Relaxed surfaces of Cs2RbAl2AsSe3 (P212121)

Miller indices refer to the conventional cell with roughly a = 7.8 Å, b = 11.8 Å, c = 12.8 Å. A slab's termination, or an adsorbate's site, needn't be the most stable one. Unless it was free, the lattice is the bulk crystal's, which may come from another functional.

A (101) slab (16 Al, 8 As, 16 Cs, 8 Rb and 24 Se atoms), relaxed in r2SCAN+rVV10:
72
Lattice="11.881 0 0 0 15.0655 0 0 0 28.9203" pbc="T T F"
Cs 2.956 14.721 8.394
Cs 5.079 5.814 8.471
Rb 0.944 5.826 8.829
As 2.926 3.045 8.954
Se 8.827 0.872 9.322
Cs 6.638 12.71 9.279
As 2.964 11.135 9.357
Se 11.309 8.906 9.521
Se 6.603 9.008 9.482
Rb 11.398 12.498 9.511
Cs 8.881 6.225 9.718
Al 4.469 9.607 10.447
Al 1.563 9.538 10.477
Al 1.45 2.618 10.809
Al 4.366 2.664 10.841
Se 3.061 7.624 10.779
Se 11.18 3.703 10.929
Se 6.511 3.763 11.047
Se 0.6 0.316 11.17
Se 5.234 0.367 11.21
Al 7.423 1.429 11.212
Al 10.287 1.375 11.184
Se 8.979 11.494 11.532
Al 10.388 9.506 11.726
Al 7.494 9.551 11.708
Cs 2.967 13.027 12.388
Se 2.878 3.246 12.699
Se 0.625 10.132 12.708
Se 5.386 10.238 12.669
As 8.915 7.95 12.816
As 8.866 0.998 13.097
Rb 4.962 6.126 13.196
Cs 0.762 6.294 13.163
Cs 8.94 4.526 13.605
Rb 6.897 13.222 13.905
Cs 11.127 13.283 14.094
Cs 5.187 1.671 14.826
Rb 0.957 1.732 15.015
Cs 2.999 10.428 15.315
Rb 10.902 8.829 15.725
Cs 6.702 8.661 15.757
As 2.926 13.956 15.823
As 2.974 7.004 16.104
Se 6.566 4.822 16.212
Se 8.818 11.708 16.222
Se 11.326 4.717 16.251
Cs 8.907 1.927 16.532
Al 1.553 5.404 17.213
Al 4.448 5.448 17.195
Se 3.038 3.461 17.388
Al 1.483 13.526 17.708
Al 4.347 13.579 17.736
Se 11.174 14.587 17.711
Se 6.541 14.638 17.75
Se 0.571 11.192 17.873
Se 5.24 11.251 17.991
Se 9.001 7.331 18.141
Al 7.391 12.337 18.111
Al 10.306 12.291 18.079
Al 7.503 5.416 18.444
Al 10.409 5.347 18.473
Cs 2.94 8.729 19.202
Rb 5.457 2.456 19.409
Se 0.662 5.947 19.439
Se 5.369 6.049 19.4
Cs 0.697 2.244 19.642
As 8.905 3.819 19.563
Se 2.887 14.083 19.598
As 8.866 11.909 19.966
Rb 6.884 9.128 20.091
Cs 11.019 9.141 20.449
Cs 8.896 0.233 20.526

A (001) slab (8 Al, 4 As, 8 Cs, 4 Rb and 12 Se atoms), relaxed in r2SCAN+rVV10:
36
Lattice="7.887 0 0 0 11.881 0 0 0 28.5938" pbc="T T F"
Cs 4.984 8.929 8.138
Se 0.734 3.059 9.21
Cs 3.302 0.705 9.47
Se 6.821 11.304 9.743
Rb 3.259 5.215 9.766
Se 6.739 6.588 9.807
As 2.293 8.903 10.528
Al 7.374 1.564 10.67
Al 7.328 4.452 10.712
Al 0.553 10.384 11.338
As 5.554 2.971 11.391
Al 0.509 7.505 11.378
Se 1.113 0.643 12.346
Se 0.989 5.381 12.461
Cs 4.568 6.763 12.93
Rb 4.455 10.899 12.891
Se 7.281 8.985 12.968
Cs 3.173 3.011 14.017
Cs 7.117 2.93 14.577
Se 3.338 8.837 15.626
Rb 0.512 6.922 15.703
Cs 0.624 11.059 15.664
Se 4.933 0.559 16.133
Se 5.056 5.298 16.248
As 1.611 2.969 17.203
Al 4.452 10.317 17.216
Al 4.496 7.438 17.256
Al 3.385 1.489 17.882
Al 3.431 4.377 17.924
As 6.237 8.919 18.066
Rb 7.203 0.725 18.828
Se 2.796 11.234 18.787
Se 2.877 6.518 18.851
Cs 7.246 5.236 19.124
Se 4.677 2.882 19.384
Cs 1.041 8.893 20.456

A (111) slab (16 Al, 8 As, 16 Cs, 8 Rb and 24 Se atoms), relaxed in r2SCAN+rVV10 with the first 23 atoms held:
72
Lattice="14.2605 0 0 4.362 14.4202 0 0 0 27.9735" pbc="T T F"
Cs 4.853 7.658 11.837
Se 12.039 8.551 12.295
Al 13.907 10.05 12.749
Cs 17.362 12.44 12.673
Se 9.858 11.859 12.832
Se 16.008 8.881 12.965
Al 11.634 3.519 13.069
Cs 8.649 8.257 13.21
Cs 4.605 1.018 13.265
Cs 12.763 13.975 13.583
Se 11.506 1.185 13.915
Se 9.711 4.758 13.934
Se 1.215 0.448 14.039
Se 13.692 4.048 14.216
Cs 2.603 5.628 14.437
Rb 6.692 11.503 14.708
Al 13.607 1.693 14.989
Rb 6.562 4.132 15.023
Se 13.823 10.8 15.112
Rb 12.106 7.062 15.34
Se 5.602 7.575 15.306
Al 15.881 9.56 15.354
Se 3.543 10.986 15.853
Se 5.795 4.286 8.007
Cs 6.514 8.189 8.154
Rb 5.978 0.902 8.612
Se 2.96 7.124 8.603
Al 3.924 5.141 9.193
Se 18.119 13.564 9.333
Se 9.978 10.509 9.411
Rb 10.79 7.122 9.506
Rb 16.533 10.339 9.526
Cs 10.622 0.585 10.009
Al 5.819 12.671 10.058
Se 7.815 13.924 10.079
Al 6.234 4.116 10.422
As 11.526 3.934 10.709
Se 7.808 5.967 10.72
Al 8.443 11.67 10.86
Rb 0.761 1.989 11.021
As 13.69 11.696 11.023
Cs 14.579 6.127 11.095
As 6.259 10.637 11.105
Se 7.656 2.386 11.322
As 3.958 4.112 11.318
Al 11.495 10.752 11.271
Al 9.301 4.246 11.57
Cs 10.749 11.95 16.166
Al 1.725 0.91 16.392
As 7.022 1.115 16.486
Se 3.322 2.819 16.569
Al 3.999 8.77 16.817
Rb 15.321 13.43 16.809
As 16.051 7.854 17.047
As 9.167 9.044 17.031
Cs 10.315 3.078 17.105
Se 7.667 13.642 17.134
Al 7.049 7.892 17.246
As 13.791 1.191 17.332
Al 4.807 1.157 17.491
Cs 14.637 4.537 17.974
Se 7.714 5.656 18.049
Al 9.657 6.991 18.033
Cs 13.208 9.386 18.605
Al 7.202 0.281 18.674
Se 11.659 6.115 18.652
Se 5.446 8.905 18.739
Cs 4.718 12.466 18.859
Cs 4.432 5.384 19.003
Se 12.746 12.855 19.315
Se 5.308 1.068 19.866
Cs 9.181 11.75 19.868

A (210) slab (24 Al, 12 As, 24 Cs, 12 Rb and 36 Se atoms), relaxed in r2SCAN+rVV10 with the first 38 atoms held:
108
Lattice="12.836 0 0 0 25.0366 0 0 0 27.1917" pbc="T T F"
Se 1.315 24.85 11.516
Se 7.733 6.398 11.933
Se 5.103 18.748 11.988
As 9.317 0.195 12.341
As 3.519 12.687 12.35
Se 10.922 4.022 12.353
Rb 7.795 21.112 12.423
Cs 4.949 8.815 12.477
Se 8.332 10.345 12.544
Se 1.818 16.481 12.479
Se 4.6 22.74 12.479
Al 9.273 8.127 12.692
Al 3.606 20.55 12.692
Cs 1.469 2.836 13.322
Cs 0.311 6.748 13.401
Cs 12.525 19.345 13.375
Rb 11.46 15.209 13.497
Al 9.981 2.156 13.561
Al 9.23 5.374 13.574
Al 2.812 14.598 13.618
Al 3.563 17.816 13.631
Rb 5.042 4.763 13.695
Cs 6.107 0.627 13.817
Cs 6.729 13.224 13.79
Cs 7.887 17.136 13.87
Al 2.855 11.845 14.5
Al 10.024 24.459 14.5
Se 1.914 9.627 14.648
Se 8.236 3.491 14.713
Cs 11.367 11.157 14.715
Se 11.018 22.268 14.713
As 9.937 7.285 14.842
Se 4.504 15.95 14.838
Rb 1.376 23.897 14.769
As 2.899 19.776 14.851
Se 11.522 1.224 15.203
Se 1.315 13.574 15.259
Se 7.733 20.158 15.675
Se 5.131 4.978 8.288
Se 7.555 17.428 8.412
As 9.417 11.354 8.595
As 3.45 23.896 8.579
Se 11.028 15.257 8.671
Cs 4.856 20.522 8.65
Se 1.724 2.742 8.805
Rb 7.888 8.227 8.905
Se 4.475 9.002 8.948
Se 8.284 21.447 9.032
Cs 12.724 5.758 9.139
Cs 0.182 18.15 9.243
Al 4.155 6.788 9.42
Al 8.632 19.234 9.464
Cs 6.18 11.995 9.659
Cs 1.266 13.911 9.745
Cs 6.67 24.453 9.728
Al 2.798 0.8 9.791
Al 10.077 13.321 9.763
Al 3.518 3.992 9.85
Al 9.299 16.465 9.853
Rb 11.725 1.437 10.111
Cs 7.7 3.363 10.367
Al 10.086 10.64 10.748
Rb 5.268 15.822 10.666
Al 2.828 23.102 10.725
Cs 11.371 22.388 10.938
Se 11.014 8.399 10.988
Se 1.902 20.848 10.954
Se 4.48 2.154 11.099
As 2.817 5.937 11.149
Rb 1.442 9.935 11.062
Se 8.416 14.615 11.126
As 10.054 18.4 11.129
Se 11.625 12.39 11.485
Se 5.207 7.582 15.707
As 9.235 14.035 16.043
As 3.636 1.572 16.063
Se 1.998 5.357 16.066
Rb 7.86 10.037 16.13
Se 10.898 17.818 16.093
Se 4.596 11.573 16.203
Se 8.32 24.161 16.238
Cs 4.953 22.62 16.254
Al 3.668 9.332 16.443
Rb 11.686 4.15 16.526
Al 9.246 21.907 16.466
Cs 1.282 16.609 16.824
Rb 5.307 18.535 17.08
Al 2.881 3.507 17.339
Al 9.936 15.98 17.341
Cs 7.684 6.061 17.446
Al 3.659 6.651 17.429
Al 9.216 19.172 17.401
Cs 12.598 7.977 17.533
Cs 0.252 20.555 17.464
Al 2.214 0.738 17.728
Al 10.573 13.184 17.772
Cs 6.601 1.822 17.949
Cs 6.306 14.214 18.053
Se 10.893 10.97 18.244
Se 1.866 23.562 18.159
Rb 1.47 11.745 18.286
Se 8.142 17.23 18.387
Se 4.61 4.715 18.521
Cs 11.274 24.486 18.542
As 2.999 8.618 18.596
As 9.868 21.113 18.613
Se 1.137 2.544 18.78
Se 11.549 14.994 18.904

A (111) slab (16 Al, 8 As, 16 Cs, 8 Rb and 24 Se atoms), relaxed in r2SCAN+rVV10 with the first 36 atoms held:
72
Lattice="14.2605 0 0 4.362 14.4202 0 0 0 30.7444" pbc="T T F"
As 13.659 11.687 12.374
Cs 14.514 6.023 12.489
As 6.162 10.882 12.583
Al 11.482 10.728 12.694
Se 7.652 2.321 12.852
As 3.957 4.232 12.852
Al 9.242 4.221 12.969
Cs 4.853 7.658 13.203
Se 12.039 8.551 13.661
Cs 17.362 12.44 14.039
Al 13.907 10.05 14.115
Se 9.858 11.859 14.198
Se 16.008 8.881 14.331
Al 11.634 3.519 14.435
Cs 4.605 1.018 14.631
Cs 8.649 8.257 14.576
Cs 12.763 13.975 14.948
Se 11.506 1.185 15.281
Se 9.711 4.758 15.3
Se 1.215 0.448 15.405
Se 13.692 4.048 15.582
Cs 2.603 5.628 15.803
Rb 6.692 11.503 16.074
Al 13.607 1.693 16.355
Rb 6.562 4.132 16.388
Se 13.823 10.8 16.477
Rb 12.106 7.062 16.705
Se 5.602 7.575 16.672
Al 15.881 9.56 16.719
Se 3.543 10.986 17.218
Cs 10.651 11.903 17.63
Al 1.772 0.937 17.736
Se 3.396 2.818 17.774
As 7.092 0.937 17.926
Al 4.012 8.781 18.145
Rb 15.409 13.473 18.266
Cs 2.29 1.068 8.387
Se 5.55 3.336 9.518
Se 1.487 4.178 9.593
Cs 6.959 8.755 9.799
Al 3.527 3.994 10.57
Se 18.405 13.978 10.556
Se 9.922 10.476 10.821
Rb 11.268 13.955 10.773
Rb 10.847 7.022 10.885
Se 8.034 13.961 11.338
Cs 10.811 0.538 11.457
Al 5.912 12.918 11.473
Al 6.135 3.908 11.81
Se 7.723 5.838 11.908
As 11.465 3.912 12.087
Al 8.411 11.711 12.27
Rb 14.904 2.271 12.499
As 9.214 8.793 18.224
Cs 10.414 2.93 18.313
As 16.094 7.875 18.435
Al 7.039 7.823 18.58
As 13.851 1.256 18.698
Se 7.676 13.698 18.678
Al 4.876 1.217 18.877
Cs 14.559 4.65 19.272
Al 9.599 6.805 19.381
Se 7.566 5.587 19.516
Se 5.53 8.981 20.066
Al 7.452 1.114 20.225
Cs 4.555 12.564 20.233
Cs 4.193 5.455 20.25
Se 11.441 5.843 20.266
Cs 8.428 10.906 20.968
Se 9.479 0.856 21.221
Se 5.371 1.705 21.21
Rb 9.178 4.03 22.129

A (101) slab (24 Al, 12 As, 24 Cs, 12 Rb and 36 Se atoms), relaxed in r2SCAN+rVV10 with the first 42 atoms held:
108
Lattice="11.881 0 0 0 15.0655 0 0 0 35.6401" pbc="T T F"
Cs 8.952 4.607 13.597
Rb 6.893 13.229 13.859
Cs 11.122 13.245 14.01
Cs 5.181 1.71 14.91
Rb 0.952 1.726 15.062
Cs 3.012 10.348 15.324
As 2.956 13.887 15.695
Cs 6.7 8.676 15.832
Rb 10.929 8.819 15.777
As 2.984 6.883 16.02
Se 6.612 4.878 16.217
Se 8.822 11.717 16.2
Se 11.305 4.744 16.252
Cs 8.869 2.012 16.631
Al 1.57 5.335 17.188
Al 4.461 5.388 17.185
Se 3.059 3.413 17.456
Al 1.48 13.524 17.555
Al 4.37 13.545 17.604
Se 11.209 14.617 17.573
Se 6.516 14.647 17.708
Se 0.576 11.244 17.932
Al 10.311 12.346 18.036
Se 5.269 11.274 18.068
Al 7.42 12.367 18.085
Se 8.999 7.413 18.184
Al 10.401 5.438 18.455
Al 7.511 5.491 18.452
Cs 2.928 8.814 19.009
Se 0.672 5.947 19.423
Se 5.365 6.082 19.388
Se 2.882 14.174 19.44
As 8.925 3.942 19.62
Cs 0.759 2.149 19.808
Rb 4.988 2.007 19.863
As 8.897 12.004 19.945
Cs 8.952 0.478 20.316
Rb 6.893 9.1 20.578
Cs 11.122 9.116 20.73
Cs 5.181 12.646 21.63
Rb 0.952 12.662 21.782
Cs 3.012 6.219 22.044
Cs 2.98 14.734 8.413
Cs 5.097 5.804 8.479
Rb 0.956 5.817 8.826
As 2.943 3.047 8.978
As 2.973 11.106 9.314
Cs 6.636 12.726 9.277
Se 8.822 0.87 9.368
Se 11.313 8.9 9.52
Se 6.617 9.011 9.482
Rb 11.41 12.497 9.476
Cs 8.888 6.232 9.742
Al 4.477 9.601 10.436
Al 1.574 9.526 10.461
Al 1.458 2.617 10.826
Se 3.073 7.616 10.778
Al 4.373 2.667 10.874
Se 11.19 3.709 10.93
Se 6.516 3.772 11.072
Se 0.599 0.316 11.168
Al 10.292 1.389 11.217
Se 5.247 0.374 11.255
Al 7.433 1.444 11.264
Se 8.99 11.507 11.502
Al 10.398 9.517 11.724
Al 7.499 9.569 11.709
Cs 2.968 13.003 12.318
Se 2.875 3.241 12.723
Se 0.646 10.122 12.7
Se 5.385 10.245 12.663
As 8.92 7.992 12.84
Cs 0.764 6.287 13.145
As 8.885 1.043 13.151
Rb 4.995 6.137 13.186
Cs 6.704 4.538 22.495
Rb 10.935 4.689 22.454
As 2.945 9.782 22.489
As 2.979 2.834 22.8
Se 6.586 0.704 22.94
Se 8.815 7.585 22.917
Se 11.325 0.581 22.977
Cs 8.908 12.888 23.322
Al 1.558 1.257 23.931
Al 4.458 1.308 23.916
Se 3.049 14.384 24.138
Al 1.493 9.382 24.376
Al 4.351 9.437 24.423
Se 11.188 10.452 24.385
Se 6.54 10.509 24.472
Se 0.575 7.053 24.568
Se 5.249 7.117 24.71
Al 7.398 8.208 24.814
Al 10.313 8.159 24.766
Se 9.014 3.209 24.862
Al 10.418 1.225 25.204
Al 7.514 1.3 25.179
Cs 2.947 4.594 25.898
Se 5.373 1.926 26.12
Se 0.676 1.815 26.158
Rb 5.47 13.394 26.164
Se 2.881 9.956 26.272
As 8.914 14.785 26.326
Cs 0.695 13.165 26.363
As 8.883 7.778 26.662
Rb 6.897 5.008 26.814
Cs 11.038 5.022 27.161
Cs 8.92 11.157 27.227
